Relaxed point defects in Sn3P4O14 (P21/c)

Each is one defect in a periodic cell, named by the atoms that it adds and removes. Nearby atoms may have rearranged, and its site needn't be the most stable one. Unless it was free, the lattice is the bulk crystal's, which may come from another functional.

P in place of one O atom (O55P17Sn12, charge +5, atomic moments summing to 1.6 μB), loosely relaxed in r2SCAN:
84
Lattice="6.4463 0 7.8622 2.719 8.8671 -7.3189 -2.719 8.8671 7.3189" pbc="T T T"
P 3.085 7.232 -4.54
O 2.931 7.99 -3.271
O 2.609 12.51 -2.437
Sn 3.448 9.828 -2.345
O 1.033 5.646 -2.096
P 6.736 8.784 -1.99
O 5.336 9.109 -1.634
O 3.382 5.867 -1.231
P 1.821 6.103 -0.876
P 1.305 14.845 -0.817
O 1.549 7.559 -0.567
O 3.445 12.448 -0.115
Sn -0.005 8.811 0.063
O 1.56 5.241 0.364
O 1.011 14.035 0.398
Sn 8.514 8.52 0.552
O 7.402 10.053 1.242
Sn 2.661 3.813 1.323
O 1.327 9.727 1.27
O -0.572 7.662 1.69
Sn 2.268 12.634 1.67
O 5.914 12.038 1.767
P 5.471 13.6 1.899
P 5.726 4.731 1.962
O 3.628 9.274 2.108
O -0.725 12.054 2.139
O 1.78 16.505 2.062
O 4.231 4.824 2.248
O 8.454 7.627 2.28
O 4.046 13.665 2.343
P 2.175 9.158 2.406
O 1.764 7.589 2.575
Sn 5.376 8.194 2.726
O 1.798 1.192 2.819
P 0.253 7.139 2.868
O 0.111 5.648 3.016
O 0.344 14.604 2.987
O 6.49 5.256 3.177
O 1.808 9.865 3.732
Sn -1.136 13.315 3.68
O 6.388 9.668 3.941
O -0.106 7.814 4.207
Sn 7.7 13.239 4.163
O 4.165 7.823 4.478
O 0.377 12.54 4.818
O 6.091 11.983 4.903
O 6.706 3.031 5.072
P 6.036 10.469 5.162
Sn 0.891 9.146 5.345
O 2.702 13.455 5.258
O 2.191 4.535 5.363
O 4.857 1.332 5.488
O 4.507 10.113 5.557
P 4.048 8.586 5.763
P 1.296 13.278 5.801
O 6.955 14.392 5.784
P 0.813 4.345 5.913
O 0.127 5.829 6.121
Sn 4.204 4.99 6.174
O -2.217 10.007 6.228
O 2.596 8.648 6.274
Sn 4.527 13.701 6.284
O 6.88 10.073 6.384
O 4.659 16.727 6.425
O -1.707 7.485 6.685
O 4.915 7.97 6.87
P -0.743 10.222 7.066
O 1.324 12.497 7.107
O 5.149 3.438 7.515
O 5.256 12.233 7.505
O 3.07 5.46 7.934
O 3.448 14.302 8.003
O 1.072 9.094 8.731
O 4.903 10.076 8.67
P 4.699 2.73 8.754
P 4.874 11.581 8.824
P -0.361 9.101 9.136
O 3.365 12.023 9.156
Sn 3.093 8.213 9.762
O 5.513 3.055 10.018
O 3.643 5.339 10.348
O 1.561 8.2 11.3
O 4.19 9.483 11.533
P 3.665 10.451 12.516

P in place of one O atom (O55P17Sn12, charge -1), loosely relaxed in r2SCAN:
84
Lattice="6.4463 0 7.8622 2.719 8.8671 -7.3189 -2.719 8.8671 7.3189" pbc="T T T"
P 2.897 7.251 -4.513
O 2.559 8.041 -3.283
O 3.002 12.393 -2.593
O 0.833 5.633 -2.102
Sn 3.501 9.573 -1.993
O 0.873 14.413 -2.03
P 6.776 8.629 -1.737
O 0.592 10.071 -1.564
O 5.354 8.665 -1.273
O 3.177 5.685 -1.234
P 1.651 6.046 -0.869
P 1.668 14.971 -0.804
O 1.555 7.544 -0.637
O 3.271 12.181 -0.138
Sn 0.015 8.856 -0.03
O 1.309 5.253 0.361
O 1.252 14.184 0.438
O 5.804 5.426 0.603
Sn 9.04 8.866 0.555
O 1.289 0.884 1.17
O 1.291 9.773 1.23
O 7.576 10.161 1.214
Sn 2.239 3.768 1.64
Sn 2.3 12.762 1.65
O 6.062 12.082 1.756
P 5.541 4.703 1.899
O 3.615 9.227 1.901
O -0.78 3.191 2.118
O 8.517 7.644 2.119
O 4.208 13.733 2.219
O 4.105 4.711 2.329
P 2.179 9.172 2.343
O 1.725 7.613 2.441
O 1.707 16.471 2.431
Sn 5.45 8.244 2.556
P 0.179 7.217 2.693
O 6.421 5.292 3.023
O 0.172 5.723 2.954
O 0.106 14.618 3.043
O 2.002 0.999 3.558
Sn -1.232 4.416 3.726
O 1.9 9.813 3.674
O -0.341 8.059 3.814
O 6.536 9.656 3.831
O 4.216 7.979 4.303
O 4.278 16.763 4.281
O 6.253 3.124 4.826
O 6.404 11.969 4.821
O 0.035 12.399 4.818
P 6.24 10.483 5.053
O 4.577 1.293 5.402
Sn 0.733 9.183 5.425
O 4.705 10.22 5.415
O 2.378 13.052 5.439
P 4.144 8.703 5.626
O 2.57 3.657 5.734
P 0.954 13.007 5.898
P 1.112 4.068 5.962
Sn 4.302 4.92 6.138
P 1.027 6.18 6.235
O 2.792 8.858 6.225
Sn 4.293 13.914 6.162
O 5.126 8.018 6.595
O -1.441 7.587 6.672
O 4.931 16.872 6.687
O 0.737 12.279 7.202
O 5.289 3.52 7.488
O 5.214 12.448 7.492
O 3.44 5.497 8.024
O 4.93 10.159 8.473
P 4.859 2.804 8.74
P 4.836 11.655 8.713
O 3.297 12.023 9.042
O 0.908 9.116 9.103
O 5.899 7.518 9.237
P 2.958 4.789 9.261
P -0.518 9.14 9.573
Sn 2.774 8.219 9.832
O 5.614 12.052 9.973
O 3.75 5.294 10.48
O 3.716 9.723 11.112
Sn 5.087 13.276 11.519
P 3.397 10.487 12.365
O 4.179 10.063 13.609

P in place of one O atom (O55P17Sn12, charge -3), loosely relaxed in r2SCAN:
84
Lattice="6.4463 0 7.8622 2.719 8.8671 -7.3189 -2.719 8.8671 7.3189" pbc="T T T"
O 2.933 7.754 -3.437
O 2.681 12.441 -2.521
O 0.849 14.657 -2.237
Sn 3.497 9.376 -2.106
P 6.963 8.482 -1.679
O 2.872 5.553 -1.309
P 1.684 14.948 -0.984
P 5.209 8.019 -0.776
P 1.517 6.079 -0.591
O 1.547 7.626 -0.624
O 3.456 12.326 -0.151
O 3.185 3.379 -0.019
Sn 0.002 8.923 0.01
O 1.262 14.081 0.161
O 5.278 5.211 0.579
O 1.628 5.605 0.834
O 1.533 0.968 1.091
O 1.388 9.761 1.219
O 7.725 10.086 1.244
O -0.525 7.663 1.528
O -0.143 16.355 1.453
O 6.005 11.953 1.724
Sn 2.12 12.747 1.662
Sn 2.057 3.757 1.797
P 5.531 13.532 1.828
P 5.288 4.587 1.949
O 3.703 9.154 1.951
O 4.11 13.562 2.293
O 2.209 16.644 2.305
P 2.265 9.192 2.353
O 3.925 4.357 2.544
Sn 5.638 8.192 2.506
O 1.766 7.663 2.564
P 0.778 15.979 2.644
P 0.223 7.295 2.82
O 1.079 14.524 2.792
O 6.102 5.438 2.895
O 0.105 5.804 3.061
O 2.102 1.097 3.544
O 1.993 9.948 3.63
O 6.642 9.665 3.942
O -0.201 8.127 3.996
Sn 7.804 4.706 4.166
Sn 7.759 13.32 4.178
O 4.378 7.859 4.3
O 6.255 12.013 4.786
O 6.074 3.193 4.863
O -0.104 12.148 4.873
P 6.188 10.526 5.085
O 2.347 4.124 5.317
Sn 0.783 9.577 5.377
O 4.646 10.156 5.359
O 4.633 1.216 5.495
O 2.133 12.94 5.502
P 4.158 8.618 5.583
P 0.953 4.137 5.849
P 0.688 12.877 5.946
O 0.49 5.71 6.001
Sn 4.435 4.933 6.058
O 2.739 8.666 6.053
Sn 3.81 14.085 6.156
O 6.92 10.236 6.402
O 6.812 5.538 6.49
O -1.036 7.572 6.645
O 5.384 16.792 6.562
O 5.08 8.04 6.677
Sn -2.573 8.865 7.286
O 4.918 12.48 7.358
O 5.222 3.488 7.516
O 3.096 5.327 7.832
O 4.905 10.212 8.48
P 4.828 2.726 8.742
P 4.77 11.74 8.656
O 3.248 11.985 9.145
O 1.19 9.55 9.158
P -0.248 9.348 9.546
Sn 2.941 8.404 9.841
O 5.647 12.224 9.791
O 5.583 3.17 9.999
O 3.718 5.287 10.239
O 3.828 9.805 11.197
O 1.749 7.927 11.553
P 3.396 10.578 12.426
O 4.275 10.197 13.642

P in place of one O atom (O55P17Sn12, charge +2, atomic moments summing to 0.7 μB), loosely relaxed in r2SCAN:
84
Lattice="6.4463 0 7.8622 2.719 8.8671 -7.3189 -2.719 8.8671 7.3189" pbc="T T T"
P 2.94 7.161 -4.526
O 2.578 7.927 -3.284
O 2.717 12.471 -2.503
O 0.779 14.543 -2.095
O 0.945 5.506 -2.015
Sn 3.44 9.503 -2.042
P 6.891 8.612 -1.869
O 5.41 8.656 -1.675
O 3.257 5.577 -1.042
P 1.596 14.939 -0.85
P 1.681 5.926 -0.741
O 1.536 7.428 -0.539
O 3.552 12.366 -0.155
Sn 0.017 8.804 -0.031
O 1.285 14.113 0.367
O 1.351 5.121 0.478
Sn 9.031 8.84 0.625
O 5.716 5.312 0.72
O 1.387 9.689 1.138
O 7.557 10.193 1.239
Sn 2.32 12.647 1.605
O 3.7 9.064 1.817
O 6 12.12 1.768
P 1.631 0.44 1.943
P 5.561 4.594 2.037
O 8.511 7.469 2.113
P 2.272 9.096 2.249
O -0.725 11.988 2.171
O 4.094 13.705 2.279
Sn 1.989 4.093 2.362
O 1.744 7.553 2.442
O 1.718 16.61 2.355
O 4.148 4.515 2.532
Sn 5.561 8.179 2.56
P 0.222 7.227 2.809
O 0.111 5.724 3.02
O 6.489 5.237 3.095
O 0.285 14.533 3.062
O 1.454 1.25 3.2
O 2.02 9.815 3.555
Sn -1.259 13.23 3.69
O 6.487 9.707 3.812
O -0.129 7.976 4.065
Sn 7.697 13.295 4.233
O 4.328 7.849 4.318
O 6.411 3.065 4.857
O 6.234 11.975 4.868
O 0.147 12.358 4.915
P 6.147 10.465 5.061
O 4.692 1.276 5.261
O 2.337 4.339 5.304
Sn 0.862 9.406 5.273
O 4.627 10.113 5.451
O 2.515 13.073 5.475
P 4.125 8.58 5.619
P 0.941 4.25 5.866
P 1.107 13.004 5.913
Sn 4.313 5.049 6.132
O 0.409 5.77 6.076
O 2.696 8.622 6.091
O 6.985 10.023 6.277
Sn 4.355 13.993 6.355
O -1.276 7.565 6.716
O 5.021 7.948 6.714
O 4.893 16.93 6.704
O 1.031 12.08 7.231
O 5.195 3.565 7.483
P -0.27 11.13 7.58
O 5.25 12.435 7.575
O 3.13 5.501 7.892
O 4.981 10.12 8.516
O 0.295 9.814 8.566
P 4.796 2.838 8.734
P 4.903 11.617 8.785
P 2.813 4.804 9.191
O 3.369 11.934 9.165
O 5.826 7.662 9.457
Sn 3.153 8.25 9.851
O 5.607 3.258 9.981
O 3.687 5.419 10.332
O 4.016 9.65 11.187
O 1.875 7.855 11.526
P 3.538 10.441 12.384
O 4.211 9.99 13.676

P in place of one O atom (O55P17Sn12, charge -2, atomic moments summing to 0.5 μB), relaxed in r2SCAN:
84
Lattice="6.4463 0 7.8622 2.719 8.8671 -7.3189 -2.719 8.8671 7.3189" pbc="T T T"
O 2.581 7.543 -5.811
O 2.996 7.791 -3.383
O 2.685 12.456 -2.52
Sn 3.367 9.542 -2.206
O 0.823 14.646 -2.217
O 2.92 5.555 -1.285
P 1.653 14.947 -0.96
P 5.138 7.98 -0.913
P 1.538 6.074 -0.601
O 1.554 7.623 -0.629
O 3.43 12.321 -0.143
O 3.203 3.376 0.002
O 1.231 14.091 0.192
O 5.338 5.23 0.547
O 1.612 5.602 0.827
O 1.558 0.996 1.098
O 1.39 9.757 1.193
O 7.721 10.106 1.228
O -0.544 7.667 1.535
O 6.005 11.962 1.728
Sn 2.098 12.747 1.692
Sn 2.075 3.786 1.808
P 5.518 13.535 1.848
P 5.31 4.633 1.932
O 3.705 9.12 1.908
P 2.266 9.182 2.323
O 4.098 13.555 2.312
O 2.233 16.668 2.316
O 3.936 4.439 2.513
O 1.757 7.66 2.548
Sn 5.628 8.184 2.536
P 0.803 16.013 2.675
P 0.216 7.3 2.822
O 1.101 14.561 2.823
O 6.121 5.499 2.867
O 0.098 5.811 3.07
O 2.115 1.121 3.553
O 2.016 9.943 3.602
O 6.629 9.644 3.92
O -0.196 8.136 4.001
Sn 7.8 4.703 4.195
Sn 7.756 13.329 4.181
O 4.438 7.829 4.275
O 4.463 16.738 4.253
O 6.076 3.171 4.847
O 6.249 11.993 4.775
O -0.106 12.153 4.896
P 6.174 10.508 5.069
O 4.635 10.125 5.34
O 2.339 4.146 5.354
Sn 0.806 9.577 5.355
O 4.626 1.202 5.494
O 2.155 12.884 5.515
P 4.169 8.58 5.562
P 4.287 17.354 5.621
P 0.938 4.156 5.872
O 0.461 5.718 6.026
O 2.74 8.584 5.988
P 0.706 12.865 5.964
Sn 4.39 4.968 6.087
Sn 3.883 13.936 6.156
O 6.911 10.199 6.379
O 6.853 5.523 6.459
O 5.315 16.811 6.645
O -1.072 7.577 6.651
O 5.076 8.016 6.672
Sn -2.557 8.889 7.321
O 4.922 12.427 7.345
O 5.216 3.516 7.517
O 3.076 5.346 7.855
Sn 6.442 8.902 7.871
O 4.87 10.185 8.475
P 4.83 2.747 8.742
P 4.759 11.714 8.667
O 3.246 12.013 9.15
O 1.214 9.571 9.186
P -0.228 9.372 9.551
Sn 2.952 8.382 9.806
O 5.656 12.192 9.778
O 5.584 3.175 10.006
O 3.704 5.292 10.259
O 3.806 9.764 11.195
P 3.408 10.564 12.416
O 4.267 10.175 13.64

P in place of one O atom (O55P17Sn12, charge -4, atomic moments summing to 0.8 μB), loosely relaxed in r2SCAN:
84
Lattice="6.4463 0 7.8622 2.719 8.8671 -7.3189 -2.719 8.8671 7.3189" pbc="T T T"
O 3.002 7.818 -3.393
O 2.735 12.47 -2.628
O 0.883 14.628 -2.2
Sn 3.657 9.376 -2.074
O 2.85 5.553 -1.426
O 0.569 10.302 -1.404
P 1.729 14.954 -0.966
O 0.392 5.33 -0.923
P 5.347 7.863 -0.814
O 1.548 7.589 -0.697
P 1.621 6.059 -0.493
O 2.978 3.307 -0.245
O 3.428 12.324 -0.204
Sn 0.105 8.932 0.001
O 1.322 14.116 0.212
O 5.127 4.994 0.531
O 2.06 5.729 0.912
O 1.78 0.963 1.091
O 1.507 9.726 1.224
O 6.686 10.161 1.418
P 6.966 11.622 1.44
O -0.403 7.665 1.507
O -0.076 16.223 1.511
Sn 1.869 3.691 1.565
O 5.576 12.324 1.822
Sn 2.18 12.909 1.762
P 5.126 4.296 1.867
O 3.809 9.119 1.939
O 3.967 14.188 2.139
O 3.784 3.839 2.382
Sn 5.8 8.283 2.424
P 2.379 9.171 2.363
O 2.264 16.616 2.368
O 1.849 7.656 2.625
P 0.828 15.966 2.72
P 0.299 7.289 2.815
O 5.816 5.155 2.891
O 1.128 14.513 2.948
O 0.122 5.791 3.009
O 2.25 1.09 3.562
O 2.116 9.948 3.63
O -0.149 8.103 3.996
Sn 7.579 4.784 4.143
O 6.729 9.637 4.056
O 4.416 7.916 4.324
O -0.188 12.242 4.628
O 6.282 12.028 4.815
O 6.024 3.196 4.905
P 6.257 10.544 5.143
O 2.38 4.155 5.333
Sn 0.85 9.587 5.355
O 4.715 10.193 5.425
O 2.061 12.847 5.412
O 4.723 1.117 5.512
P 4.213 8.646 5.61
P 4.398 17.241 5.593
O -2.059 10.225 5.734
P 0.96 4.136 5.808
P 0.59 12.864 5.768
O 0.519 5.706 5.976
Sn 4.398 4.934 6.105
O 2.793 8.725 6.101
Sn 3.718 14.024 6.136
O 5.539 16.666 6.465
O -0.967 7.574 6.651
O 5.133 8.069 6.712
Sn -2.52 8.869 7.329
O 4.701 3.288 7.429
O 4.999 12.522 7.402
O 3.222 5.629 7.905
O 5.09 10.244 8.524
P 4.806 11.75 8.67
O 3.237 11.784 9.016
P 2.697 5.053 9.188
O 1.348 9.426 9.203
P -0.102 9.299 9.578
Sn 3.112 8.412 9.83
O 5.228 3.209 9.868
O 5.532 12.325 9.869
O 3.581 5.485 10.389
O 3.887 9.874 11.166
Sn 5.002 4.48 11.457
O 1.855 7.869 11.487
P 3.453 10.576 12.435

O in place of one Sn atom (O57P16Sn11, charge -2), loosely relaxed in r2SCAN:
84
Lattice="6.4463 0 7.8622 2.719 8.8671 -7.3189 -2.719 8.8671 7.3189" pbc="T T T"
P 2.571 7.299 -4.628
O 3.948 8.073 -4.36
O 1.441 7.867 -3.854
Sn 1.407 4.462 -3.61
O 2.767 12.404 -2.547
O 0.867 14.528 -2.108
O 0.792 5.551 -2.008
P 6.695 8.734 -1.697
O 5.181 9.353 -1.635
O 3.127 5.66 -1.127
P 1.728 14.945 -0.907
P 1.59 6.026 -0.779
O 1.51 7.535 -0.658
O 5.58 8.203 -0.655
O 3.468 12.285 -0.151
Sn 0.083 8.882 -0.044
O 1.408 14.183 0.352
O 1.226 5.296 0.468
O 5.59 5.376 0.736
O 1.294 0.909 1.079
O 1.467 9.728 1.145
O 7.673 10.149 1.143
O -0.402 16.27 1.172
O -0.518 7.689 1.517
Sn 2.268 12.652 1.593
O 6.017 12.021 1.684
Sn 2.164 3.679 1.892
O 3.773 9.067 1.883
P 5.554 13.562 1.859
P 5.499 4.617 2.036
P 2.157 0.329 2.243
O -0.766 12.093 2.165
P 2.345 9.117 2.271
O 4.118 13.578 2.297
O 1.794 7.587 2.464
O 4.117 4.472 2.588
Sn 5.843 8.221 2.618
P 0.244 7.276 2.776
O 0.102 5.785 3.034
O 6.44 5.283 3.057
O 0.12 14.69 3.067
O 2.489 1.452 3.156
O 2.055 9.863 3.558
O 6.35 10.006 3.702
O -0.116 8.09 3.991
Sn 7.793 13.3 4.199
O 4.535 7.893 4.344
O 4.066 16.853 4.291
O 6.304 3.139 4.764
O 0.057 12.408 4.883
O 6.241 12.108 4.966
P 6.127 10.588 5.06
Sn 0.862 9.511 5.318
O 2.401 4.14 5.39
O 4.648 1.386 5.453
O 4.619 10.175 5.48
P 4.188 8.605 5.622
O 2.346 13.008 5.633
P 0.976 4.112 5.851
O 0.516 5.677 6.023
O 2.736 8.556 5.994
P 0.899 12.992 6.047
Sn 4.292 5.004 6.11
O 6.993 10.062 6.206
Sn 4.133 14.071 6.322
O 5.209 16.949 6.413
O -1.058 7.581 6.589
O 5.035 8.029 6.772
O 0.624 12.251 7.33
O 5.23 3.577 7.483
O 5.211 12.621 7.587
O 3.093 5.415 7.881
O 5.074 10.257 8.445
P 4.842 2.777 8.698
P 4.902 11.724 8.757
O 0.635 8.467 8.978
O 3.351 11.982 9.108
Sn 2.577 8.132 9.91
O 5.591 3.193 9.972
O 3.709 5.288 10.305
O 3.671 9.697 11.074
P 3.434 10.507 12.319
O 4.34 10.117 13.503
Sn 3.782 8.849 15.01

O in place of one Sn atom (O57P16Sn11, charge -4), loosely relaxed in r2SCAN:
84
Lattice="6.4463 0 7.8622 2.719 8.8671 -7.3189 -2.719 8.8671 7.3189" pbc="T T T"
P 2.903 7.367 -4.281
O 3.042 7.873 -2.855
O 2.624 12.293 -2.624
O 0.841 5.802 -2.209
Sn 3.96 9.44 -1.755
P 3.436 12.918 -1.443
O 5.866 8.436 -1.241
O 3.108 5.663 -1.107
P 1.538 15.314 -0.957
P 1.556 6.041 -0.87
O 0.383 16.646 -0.821
O 1.531 7.517 -0.536
O 3.053 12.233 -0.139
Sn 0.037 8.885 -0.029
O 1.052 5.132 0.209
O 1.218 14.48 0.289
O 5.647 5.393 0.63
O 1.311 9.755 1.224
O 6.909 10.191 1.244
O 1.696 1.282 1.273
P 7.075 11.655 1.406
Sn 1.994 3.586 1.645
O 3.674 9.015 1.613
Sn 2.004 12.972 1.567
O 5.601 12.231 1.801
P 5.447 4.654 1.934
P 5.31 13.797 1.926
P 2.328 9.113 2.234
Sn 6.031 8.373 2.348
O 3.867 13.975 2.299
O 1.561 16.66 2.322
O 4.045 4.521 2.416
O 1.75 7.548 2.396
P 0.22 7.246 2.715
O 8.21 7.918 2.812
O 0.064 5.742 2.943
O 6.381 5.281 2.988
O 0.16 14.68 3.056
O 2.171 9.788 3.55
O 2.177 0.965 3.706
O -0.202 8.083 3.879
O 6.621 9.814 3.907
Sn 7.787 4.492 4.195
O 4.57 7.892 4.194
Sn 7.7 13.367 4.182
O 0.014 12.484 4.813
O 6.29 3.178 4.878
O 6.174 12.075 4.899
P 6.167 10.556 5.115
O -1.502 10.15 5.211
O 4.663 10.122 5.446
P 4.243 8.509 5.512
Sn 0.622 9.367 5.51
O 2.201 3.842 5.591
O 2.309 13.012 5.569
O 7.267 14.718 5.633
O 5.161 1.05 5.747
P 4.619 17.285 5.758
O 0.391 5.545 5.929
O 2.853 8.388 6.019
P 0.868 12.998 5.977
Sn 3.964 4.98 6.128
Sn 4.197 13.944 6.216
O 6.998 10.206 6.365
O -0.275 7.664 6.567
O 5.225 7.96 6.599
O 5.229 16.456 6.959
O 0.582 12.235 7.245
O 4.759 3.498 7.449
O 5.217 12.542 7.547
O 2.947 5.583 7.93
O 4.949 10.208 8.442
P 4.823 11.688 8.725
O 3.284 12.004 9.015
O 5.882 7.607 9.303
O 1.027 8.915 9.307
P -0.417 9.237 9.619
Sn 2.977 8.258 9.78
O 5.268 3.244 9.889
O 5.587 12.079 9.997
O 3.52 5.419 10.377
O 3.64 9.949 10.881
O 2.237 7.765 11.766
P 3.751 10.508 12.281

O in place of one Sn atom (O57P16Sn11, charge -1, atomic moments summing to 0.8 μB), loosely relaxed in r2SCAN:
84
Lattice="6.4463 0 7.8622 2.719 8.8671 -7.3189 -2.719 8.8671 7.3189" pbc="T T T"
P 2.443 7.326 -4.666
O 3.65 8.26 -4.217
O 2.785 12.419 -2.547
O 0.882 14.538 -2.109
O 0.801 5.51 -2.028
P 6.662 8.816 -1.432
O 3.151 5.628 -1.177
P 1.75 14.966 -0.914
P 1.622 6.017 -0.826
O 1.556 7.534 -0.767
O 5.417 9.514 -0.734
O 5.485 8.07 -0.318
O 3.49 12.306 -0.157
Sn 0.138 8.873 -0.113
O 1.435 14.223 0.357
O 1.26 5.343 0.451
O 5.609 5.364 0.688
O 1.29 0.965 1.134
O 1.591 9.679 1.052
O -0.374 16.287 1.13
O 7.687 10.134 1.166
O -0.456 7.68 1.443
Sn 2.3 12.674 1.583
O 6.038 12.03 1.659
O 3.872 8.983 1.838
P 5.589 13.576 1.846
Sn 2.158 3.712 1.858
P 5.519 4.588 1.983
O -0.731 12.117 2.115
P 2.42 9.07 2.206
O 4.15 13.603 2.284
P 2.019 0.384 2.389
O 1.849 7.565 2.42
O 4.14 4.435 2.534
Sn 5.807 8.305 2.615
P 0.28 7.28 2.718
O 6.449 5.277 3.002
O 0.125 5.799 3.012
O 0.049 14.767 3.105
O 2.378 1.504 3.281
O 2.156 9.848 3.475
O 6.293 10.051 3.592
Sn -1.341 4.446 3.652
Sn -1.327 13.301 3.677
O 7.595 7.807 3.81
O -0.077 8.132 3.909
O 4.609 7.868 4.263
O 3.697 16.988 4.565
O 6.302 3.103 4.693
O 0.075 12.39 4.818
O 6.251 12.097 4.926
P 6.123 10.586 4.994
Sn 0.927 9.516 5.231
O 2.423 4.159 5.384
O 4.626 10.148 5.418
O 4.632 1.426 5.517
P 4.231 8.571 5.556
O 2.357 12.937 5.615
P 0.999 4.134 5.844
O 2.773 8.471 5.873
O 0.536 5.697 6.012
P 0.901 12.952 6.004
Sn 4.322 4.992 6.111
O 7.019 10.007 6.083
Sn 4.135 14.018 6.263
O 5.166 16.988 6.539
O -1.029 7.61 6.558
O 5.077 8.012 6.705
Sn -2.578 8.891 7.148
O 0.588 12.221 7.282
O 5.278 3.556 7.486
O 5.245 12.621 7.527
O 3.138 5.434 7.874
O 5.166 10.262 8.398
P 4.863 2.774 8.703
P 4.952 11.725 8.704
O 3.396 11.964 9.048
O 0.437 8.371 9.216
O 5.605 3.179 9.984
Sn 2.311 7.978 10.196
O 3.749 5.28 10.296
O 3.533 9.621 11.076
P 3.393 10.487 12.3
O 4.347 10.103 13.454

O in place of one Sn atom (O57P16Sn11, charge -3, atomic moments summing to 0.8 μB), loosely relaxed in r2SCAN:
84
Lattice="6.4463 0 7.8622 2.719 8.8671 -7.3189 -2.719 8.8671 7.3189" pbc="T T T"
P 2.892 7.414 -4.297
O 3.039 7.909 -2.866
O 2.625 12.255 -2.628
O 0.886 14.711 -2.247
Sn 4.05 9.411 -1.747
P 3.446 12.879 -1.452
O 6.012 8.444 -1.184
O 3.08 5.679 -1.097
P 1.52 6.046 -0.883
O 1.461 7.531 -0.56
O 3.025 12.23 -0.143
O 1.008 5.142 0.192
O 1.324 14.56 0.281
O 5.652 5.407 0.653
O 1.714 1.298 1.299
O 1.215 9.741 1.253
O 6.854 10.138 1.268
P 7.054 11.603 1.417
Sn 1.987 3.582 1.627
Sn 2.038 13.028 1.569
O 3.597 9.193 1.8
O 5.597 12.219 1.797
P 5.432 4.656 1.946
P 5.345 13.794 1.903
P 2.205 9.133 2.284
O 3.907 14.003 2.277
O 1.558 16.684 2.311
O 4.024 4.51 2.402
O 1.727 7.542 2.39
Sn 6.023 8.386 2.367
P 0.202 7.171 2.664
O 8.206 7.991 2.8
O 0.079 5.68 2.909
O 6.342 5.273 3.027
O 0.137 14.729 3.014
O 1.907 9.753 3.637
O 2.261 0.943 3.726
O -0.244 7.998 3.843
O 6.506 9.787 3.932
Sn 7.814 4.521 4.17
Sn 7.7 13.319 4.176
O 4.285 7.944 4.282
O 0.058 12.521 4.767
O 6.413 3.13 4.912
O 6.149 12.076 4.898
P 6.09 10.566 5.131
O -1.298 10.147 5.199
Sn 0.623 9.208 5.331
O 4.566 10.202 5.47
O 2.207 3.759 5.601
O 7.274 5.813 5.629
P 4.061 8.628 5.575
O 2.314 13.048 5.589
O 5.364 1.007 5.798
P 4.748 17.275 5.764
O 0.448 5.522 5.89
P 0.863 13.021 5.968
Sn 3.993 4.883 6.11
O 2.645 8.669 6.114
Sn 4.186 13.96 6.229
P -1.085 6.458 6.315
O -2.246 7.795 6.443
O 6.921 10.189 6.368
O -0.121 7.67 6.491
O 4.988 8.035 6.676
O 5.4 16.425 6.949
O 0.558 12.212 7.203
O 4.763 3.409 7.449
O 5.203 12.544 7.534
Sn 6.406 8.873 7.823
O 2.991 5.555 7.897
O 4.925 10.219 8.45
P 4.817 11.702 8.722
O 3.28 12.008 9.033
O 5.857 7.545 9.272
O 1.047 8.902 9.275
P -0.385 9.237 9.623
Sn 3.005 8.25 9.749
O 5.253 3.172 9.9
O 5.601 12.103 9.976
O 3.567 5.41 10.348
O 3.812 9.888 10.906
O 2.31 7.775 11.753
P 3.91 10.475 12.286

O in place of one P atom (O57P15Sn12, charge -1), loosely relaxed in r2SCAN:
84
Lattice="6.4463 0 7.8622 2.719 8.8671 -7.3189 -2.719 8.8671 7.3189" pbc="T T T"
O 2.1 8.02 -5.509
P 2.974 7.611 -4.319
Sn 1.489 13.07 -3.686
Sn 1.431 4.557 -3.636
O 2.605 11.51 -3.284
O 2.863 8.53 -3.111
Sn 3.81 10.313 -2.368
O 0.856 5.697 -2.05
O 1.23 14.143 -2.009
P 6.682 8.887 -1.741
O 0.551 10.096 -1.468
O 5.22 9.149 -1.413
O 3.226 5.772 -1.188
O 3.787 12.472 -0.916
P 1.836 14.977 -0.852
P 1.693 6.115 -0.833
O 1.601 7.606 -0.589
O 0.804 16.112 -0.619
O 7.376 8.248 -0.535
O 3.28 11.199 -0.439
Sn 0.045 8.835 0.065
O 1.344 5.31 0.389
O 1.843 14.099 0.402
Sn 9.021 8.877 0.545
O 5.912 5.484 0.633
O 1.467 0.856 0.979
O 7.693 10.306 1.124
O -0.511 7.43 1.448
O 1.279 9.689 1.402
Sn 2.318 12.429 1.528
Sn 2.262 3.828 1.607
O 6.014 12.012 1.691
P 5.609 4.762 1.921
P 5.51 13.516 2.017
O 3.605 9.178 2.062
O -0.712 12.264 2.073
O 4.164 4.75 2.311
O 4.069 13.387 2.417
P 2.173 9.077 2.514
O 1.78 16.627 2.494
O 1.739 7.512 2.563
Sn 5.472 8.22 2.61
P 0.183 7.117 2.786
O 6.449 5.374 3.069
O 0.207 5.625 3.075
O 2.33 1.243 3.305
O 0.055 15.007 3.283
O -0.367 7.969 3.885
O 6.537 9.551 3.944
O 1.894 9.681 3.853
O 4.191 16.916 4.344
O 4.334 7.802 4.382
O 0.192 12.562 4.725
O 6.45 3.15 4.814
O 6.246 11.901 4.79
P 6.192 10.422 5.125
O 4.623 1.473 5.334
O 4.654 10.072 5.494
O 2.48 13.189 5.489
Sn 0.707 8.918 5.648
O 2.269 3.225 5.685
P 4.179 8.532 5.698
P 1.037 13.115 5.891
Sn 3.719 4.97 6.102
O 0.484 6.694 6.177
Sn 4.393 13.991 6.182
O 2.799 8.515 6.264
O 5.164 7.932 6.721
O 4.948 3.6 7.155
O 0.764 12.334 7.152
O 5.264 12.46 7.462
O 2.995 5.447 8.06
P 4.806 2.938 8.501
O 5.029 10.226 8.587
P 4.924 11.733 8.735
O 1.071 8.995 8.94
O 3.391 12.091 9.09
P -0.336 9.194 9.41
O 5.677 3.591 9.545
Sn 2.85 8.153 9.951
O 3.661 5.184 10.484
O 3.741 9.755 11.079
P 3.476 10.54 12.331
O 4.191 10.009 13.574
